Relaxed crystal structures

Bi8S3 (R-3m), relaxed in r2SCAN+D4:
{"group": "R-3m", "cell": {"a": 4.304, "c": 64.081}, "sites": [["Bi", "6c", 0, 0, 0.0841], ["Bi", "6c", 0, 0, 0.18], ["Bi", "6c", 0, 0, 0.3594], ["Bi", "6c", 0, 0, 0.444], ["S", "3a", 0, 0, 0], ["S", "6c", 0, 0, 0.2869]]}

SiSe (Cmcm), relaxed in r2SCAN+D4:
{"group": "Cmcm", "cell": {"a": 3.503, "b": 14.22, "c": 3.972}, "sites": [["Si", "4c", 0, 0.0453, 0.25], ["Se", "4c", 0, 0.6499, 0.25]]}

WSe2 (P63/mmc), relaxed in r2SCAN+D4:
{"group": "P6_3/mmc", "cell": {"a": 3.303, "c": 13.226}, "sites": [["W", "2c", "1/3", "2/3", 0.25], ["Se", "4f", "1/3", "2/3", 0.6242]]}
